Relaxed surfaces of Sc6N7 (P-3m1)

Miller indices refer to the conventional cell with roughly a = 3.2 Å, c = 16.8 Å. A slab's termination, or an adsorbate's site, needn't be the most stable one. Unless it was free, the lattice is the bulk crystal's, which may come from another functional.

A (01-14) slab (56 N and 48 Sc atoms), relaxed in r2SCAN with the first 52 atoms held:
104
Lattice="3.1903 0 0 0 20.0927 0 0 0 31.7142" pbc="T T F"
N 0 12.656 12.06
Sc 1.595 14.237 12.096
N 0 15.783 12.185
Sc 1.595 17.402 12.219
Sc 1.595 0.475 12.339
N 0 18.966 12.292
N 0 2.059 12.399
Sc 1.595 3.641 12.46
N 0 5.245 12.508
Sc 1.595 6.808 12.581
N 0 8.438 12.613
Sc 1.595 9.988 12.698
N 0 11.574 12.77
N 1.595 14.147 14.333
Sc 0 15.733 14.406
N 1.595 17.284 14.491
Sc 0 18.914 14.523
N 1.595 0.384 14.596
Sc 0 1.988 14.644
N 1.595 3.57 14.704
Sc 0 5.154 14.765
N 1.595 6.755 14.812
Sc 0 8.32 14.885
N 1.595 9.939 14.919
Sc 0 11.485 15.008
N 1.595 13.065 15.043
N 0 15.682 16.671
Sc 1.595 17.263 16.707
Sc 1.595 0.335 16.829
N 0 18.809 16.795
N 0 1.9 16.902
Sc 1.595 3.501 16.95
N 0 5.085 17.01
Sc 1.595 6.667 17.07
N 0 8.271 17.119
Sc 1.595 9.834 17.192
N 0 11.464 17.223
Sc 1.595 13.015 17.309
N 0 14.6 17.381
N 1.595 17.174 18.944
Sc 0 18.759 19.016
N 1.595 0.217 19.102
Sc 0 1.847 19.133
N 1.595 3.411 19.206
Sc 0 5.014 19.255
N 1.595 6.596 19.315
Sc 0 8.181 19.375
N 1.595 9.781 19.423
Sc 0 11.346 19.495
N 1.595 12.965 19.529
Sc 0 14.511 19.618
N 1.595 16.092 19.654
N 0 9.584 7.422
Sc 1.595 11.227 7.612
N 0 12.725 7.631
Sc 1.595 14.345 7.732
N 0 8.403 7.826
N 0 15.914 7.75
Sc 1.595 17.51 7.814
N 0 19.098 7.849
Sc 1.595 0.576 7.922
N 0 2.181 7.957
Sc 1.595 3.706 8.036
N 0 5.345 8.045
Sc 1.595 6.785 8.108
N 1.595 11.13 9.659
Sc 0 12.573 9.86
N 1.595 14.266 9.888
Sc 0 15.844 9.933
N 1.595 17.448 9.982
Sc 0 19.032 10.046
N 1.595 0.526 10.089
Sc 0 2.115 10.168
N 1.595 3.698 10.195
N 1.595 6.879 10.245
Sc 0 5.303 10.284
Sc 0 8.565 10.368
N 1.595 9.965 10.444
Sc 1.595 0.091 21.346
N 0 18.783 21.27
Sc 1.595 3.352 21.43
N 0 1.776 21.47
N 0 4.957 21.519
Sc 1.595 6.541 21.546
N 0 8.129 21.625
Sc 1.595 9.716 21.668
N 0 11.3 21.732
Sc 1.595 12.904 21.781
N 0 14.482 21.826
Sc 1.595 16.174 21.854
N 0 17.617 22.055
Sc 0 1.87 23.606
N 1.595 3.31 23.669
Sc 0 4.949 23.678
N 1.595 6.474 23.757
Sc 0 8.079 23.793
N 1.595 0.252 23.888
N 1.595 9.65 23.866
Sc 0 11.237 23.901
N 1.595 12.834 23.964
Sc 0 14.402 23.983
N 1.595 16.023 24.083
Sc 0 17.521 24.102
N 1.595 19.164 24.292
